Relaxed structures: R-3m RbLaO2(10-11) on P-3m1 Pr2O2S(0001)

4 cells of RbLaO2(10-11) on 7 of Pr2O2S(0001), with [01-1-1] along [1-100]; the film is strained by +2.4% and −3.4% in the plane and +0.7% along its normal. The learned potential PET-MAD placed the film on the substrate, for up to three pairs of terminations. DFT then relaxed up to 6 Å on each side of the interface, with the rest of the substrate held and the rest of the film rigid, and the same atoms of each slab alone.

The interface (24 La, 90 O, 42 Pr, 24 Rb and 21 S atoms), relaxed in r2SCAN+rVV10:
201
Lattice="0 6.9228 0 -13.9892 -3.4614 0 0 0 53.76" pbc="T T F"
O -9.997 -1.157 7.103
O -6 -1.157 7.103
O -11.996 2.304 7.103
O -7.999 2.304 7.103
O -4.002 2.304 7.103
O -0.005 2.304 7.103
O -2.003 5.766 7.103
Pr -11.996 -2.31 7.688
Pr -9.998 1.151 7.688
Pr -6.001 1.151 7.688
Pr -2.004 1.151 7.688
Pr -7.999 4.613 7.688
Pr -4.003 4.613 7.688
Pr -0.006 4.613 7.688
S -11.995 0.001 9.67
S -7.998 0.001 9.67
S -4.002 0.001 9.67
S -0.005 0.001 9.67
S -9.997 3.462 9.67
S -6 3.462 9.67
S -2.003 3.462 9.67
Pr -9.999 -1.156 11.639
Pr -6.002 -1.156 11.639
Pr -11.997 2.305 11.639
Pr -8 2.305 11.639
Pr -4.003 2.305 11.639
Pr -0.006 2.305 11.639
Pr -2.005 5.766 11.639
O -11.991 -2.308 12.29
O -9.992 1.154 12.29
O -5.995 1.154 12.29
O -1.998 1.154 12.29
O -7.994 4.615 12.29
O -3.997 4.615 12.29
O 0 4.615 12.29
O -9.992 -1.154 14.064
O -5.995 -1.154 14.064
O -11.991 2.308 14.064
O -7.994 2.308 14.064
O -3.997 2.308 14.064
O 0 2.308 14.064
O -1.998 5.769 14.064
Pr -11.991 -2.308 14.687
Pr -9.992 1.154 14.687
Pr -5.995 1.154 14.687
Pr -1.998 1.154 14.687
Pr -7.994 4.615 14.687
Pr -3.997 4.615 14.687
Pr 0 4.615 14.687
S -11.991 0 16.61
S -7.994 0 16.61
S -3.997 0 16.61
S 0 0 16.61
S -9.992 3.461 16.61
S -5.995 3.461 16.61
S -1.998 3.461 16.61
Pr -9.992 -1.154 18.532
Pr -5.995 -1.154 18.532
Pr -11.991 2.308 18.532
Pr -7.994 2.308 18.532
Pr -3.997 2.308 18.532
Pr 0 2.308 18.532
Pr -1.998 5.769 18.532
O -11.991 -2.308 19.155
O -9.992 1.154 19.155
O -5.995 1.154 19.155
O -1.998 1.154 19.155
O -7.994 4.615 19.155
O -3.997 4.615 19.155
O 0 4.615 19.155
O -9.992 -1.154 20.929
O -5.995 -1.154 20.929
O -11.991 2.308 20.929
O -7.994 2.308 20.929
O -3.997 2.308 20.929
O 0 2.308 20.929
O -1.998 5.769 20.929
Pr -9.997 1.164 21.531
Pr -5.977 1.161 21.542
Pr -7.992 4.6 21.539
Pr -11.998 -2.319 21.557
Pr -2.01 1.151 21.582
Pr -3.986 4.627 21.581
Pr -0.006 4.611 21.564
S -12.019 0.028 23.434
S -7.988 0.081 23.393
S -3.991 0.098 23.462
S -9.992 3.374 23.497
S -6.034 3.411 23.494
S -1.948 3.453 23.564
S -0.008 6.822 23.594
Pr -9.98 -1.116 25.061
Pr -6.053 -1.1 25.148
Pr -13.971 -1.275 25.345
Pr -4.065 2.41 25.509
Pr -7.989 2.379 25.616
Pr -11.904 2.259 25.677
O -3.984 4.806 25.705
Pr -1.842 5.636 25.802
O -8.057 4.778 25.896
O -11.922 -2.235 26
O -13.724 0.887 26.213
O -9.903 0.967 26.182
O -6.054 1.009 26.249
O -2.014 1.26 26.414
O -4.567 3.003 27.74
Rb -10.182 -2.372 28.015
O -8.172 2.625 27.963
O -11.767 2.22 28.082
O -1.766 4.765 28.079
Rb -4.361 5.721 28.078
La -13.375 0.639 28.79
La -9.756 1.105 28.779
La -6.188 1.761 28.801
La -2.589 2.578 28.811
O -11.309 -0.44 29.693
O -7.685 0.132 29.835
O -0.504 2.176 29.785
O -4.104 0.95 29.904
Rb -12.413 -3.021 30.368
Rb -1.794 6.316 30.426
Rb -8.62 4.54 30.683
Rb -5.374 5.384 30.904
O -13.491 1.279 31.135
O -9.93 2.03 31.078
O -6.432 2.801 31.088
O -2.975 3.667 31.084
La -11.402 0.316 32.011
La -7.892 1.116 32.044
La -4.354 1.951 32.054
La -0.873 2.902 32.058
O -12.777 -1.458 32.94
O -9.308 -0.643 32.935
O -5.807 0.185 32.996
O -2.262 1.097 32.965
Rb -13.94 2.838 33.674
Rb -10.442 3.703 33.674
Rb -6.945 4.569 33.674
Rb -3.448 5.434 33.674
O -11.593 1.106 34.399
O -8.095 1.972 34.399
O -4.598 2.837 34.399
O -1.101 3.702 34.399
La -12.998 -0.667 35.275
La -9.501 0.198 35.275
La -6.004 1.064 35.275
La -2.506 1.929 35.275
O -10.907 -1.576 36.151
O -7.409 -0.71 36.151
O -3.912 0.155 36.151
O -0.415 1.02 36.151
Rb -12.051 2.751 36.877
Rb -8.554 3.617 36.877
Rb -5.056 4.482 36.877
Rb -1.559 5.347 36.877
O -13.201 0.154 37.602
O -9.704 1.019 37.602
O -6.207 1.885 37.602
O -2.709 2.75 37.602
La -11.11 -0.754 38.478
La -7.612 0.111 38.478
La -4.115 0.977 38.478
La -0.618 1.842 38.478
O -12.515 -2.528 39.354
O -9.018 -1.663 39.354
O -5.521 -0.797 39.354
O -2.023 0.068 39.354
Rb -13.66 1.799 40.08
Rb -10.162 2.664 40.08
Rb -6.665 3.53 40.08
Rb -3.168 4.395 40.08
O -11.313 0.067 40.806
O -7.816 0.933 40.806
O -4.318 1.798 40.806
O -0.821 2.663 40.806
La -12.737 -1.715 41.675
La -9.229 -0.824 41.692
La -5.742 0.016 41.675
La -2.235 0.907 41.692
O -10.637 -2.593 42.534
O -3.643 -0.863 42.534
O -7.15 5.125 42.55
O -0.156 6.856 42.55
Rb -11.778 1.624 43.316
Rb -4.783 3.355 43.316
Rb -8.203 2.469 43.397
Rb -1.208 4.2 43.397
O -12.963 -0.981 43.936
O -5.968 0.75 43.936
O -9.408 -0.019 44.014
O -2.414 1.712 44.014
La -10.849 -1.844 44.787
La -7.286 -1.167 44.825
La -3.854 -0.114 44.787
La -0.292 0.564 44.825
O -12.186 3.338 45.501
O -5.191 5.068 45.501
O -8.849 4.213 45.55
O -1.854 5.944 45.55
Rb -10.038 2.006 46.596
Rb -3.043 3.737 46.596

The strained slab of R-3m RbLaO2(10-11) alone (24 La, 48 O and 24 Rb atoms), relaxed in r2SCAN+rVV10:
96
Lattice="0 6.9228 0 -13.9892 -3.4614 0 0 0 33.6" pbc="T T F"
Rb -3.585 -0.834 7.141
Rb -10.584 -2.554 7.156
O -11.748 2.162 8.121
O -4.752 3.89 8.117
O -8.444 3.025 8.158
O -1.45 4.753 8.155
La -13.326 0.627 8.85
La -6.332 2.357 8.849
La -9.758 1.27 8.89
La -2.763 2.998 8.89
O -11.218 -0.523 9.627
O -4.224 1.208 9.63
O -7.641 0.449 9.735
O -0.645 2.179 9.735
Rb -12.395 -3.019 10.296
Rb -5.4 -1.288 10.291
Rb -8.825 4.736 10.362
Rb -1.833 6.465 10.36
O -13.468 1.261 11.107
O -9.975 2.047 11.114
O -6.473 2.992 11.107
O -2.98 3.777 11.113
La -11.387 0.281 11.993
La -7.876 1.169 12.004
La -4.393 2.012 11.993
La -0.881 2.9 12.005
O -12.786 -1.475 12.89
O -9.304 -0.602 12.873
O -5.792 0.255 12.89
O -2.31 1.128 12.873
Rb -13.943 2.847 13.595
Rb -10.445 3.712 13.595
Rb -6.948 4.578 13.595
Rb -3.451 5.443 13.595
O -11.596 1.115 14.321
O -8.098 1.981 14.321
O -4.601 2.846 14.321
O -1.104 3.711 14.321
La -13.001 -0.658 15.197
La -9.504 0.207 15.197
La -6.007 1.073 15.197
La -2.509 1.938 15.197
O -10.91 -1.567 16.072
O -7.412 -0.701 16.072
O -3.915 0.164 16.072
O -0.418 1.029 16.072
Rb -12.054 2.76 16.798
Rb -8.557 3.626 16.798
Rb -5.059 4.491 16.798
Rb -1.562 5.356 16.798
O -13.204 0.163 17.524
O -9.707 1.028 17.524
O -6.21 1.894 17.524
O -2.712 2.759 17.524
La -11.113 -0.745 18.4
La -7.615 0.12 18.4
La -4.118 0.986 18.4
La -0.621 1.851 18.4
O -12.518 -2.519 19.276
O -9.021 -1.654 19.276
O -5.524 -0.788 19.276
O -2.026 0.077 19.276
Rb -13.663 1.808 20.001
Rb -10.165 2.673 20.001
Rb -6.668 3.539 20.001
Rb -3.171 4.404 20.001
O -11.316 0.076 20.727
O -7.819 0.942 20.727
O -4.321 1.807 20.727
O -0.824 2.672 20.727
La -12.74 -1.706 21.597
La -9.232 -0.815 21.614
La -5.745 0.025 21.597
La -2.238 0.916 21.614
O -10.64 -2.584 22.456
O -3.646 -0.854 22.456
O -7.153 5.134 22.471
O -0.159 6.865 22.471
Rb -11.781 1.633 23.238
Rb -4.786 3.364 23.238
Rb -8.206 2.478 23.318
Rb -1.211 4.209 23.318
O -12.966 -0.972 23.857
O -9.411 -0.01 23.936
O -5.971 0.759 23.857
O -2.417 1.721 23.936
La -10.852 -1.835 24.709
La -7.289 -1.158 24.747
La -3.857 -0.105 24.709
La -0.295 0.573 24.747
O -12.189 3.347 25.422
O -5.194 5.077 25.422
O -8.851 4.223 25.472
O -1.857 5.953 25.472
Rb -10.041 2.015 26.518
Rb -3.046 3.746 26.518
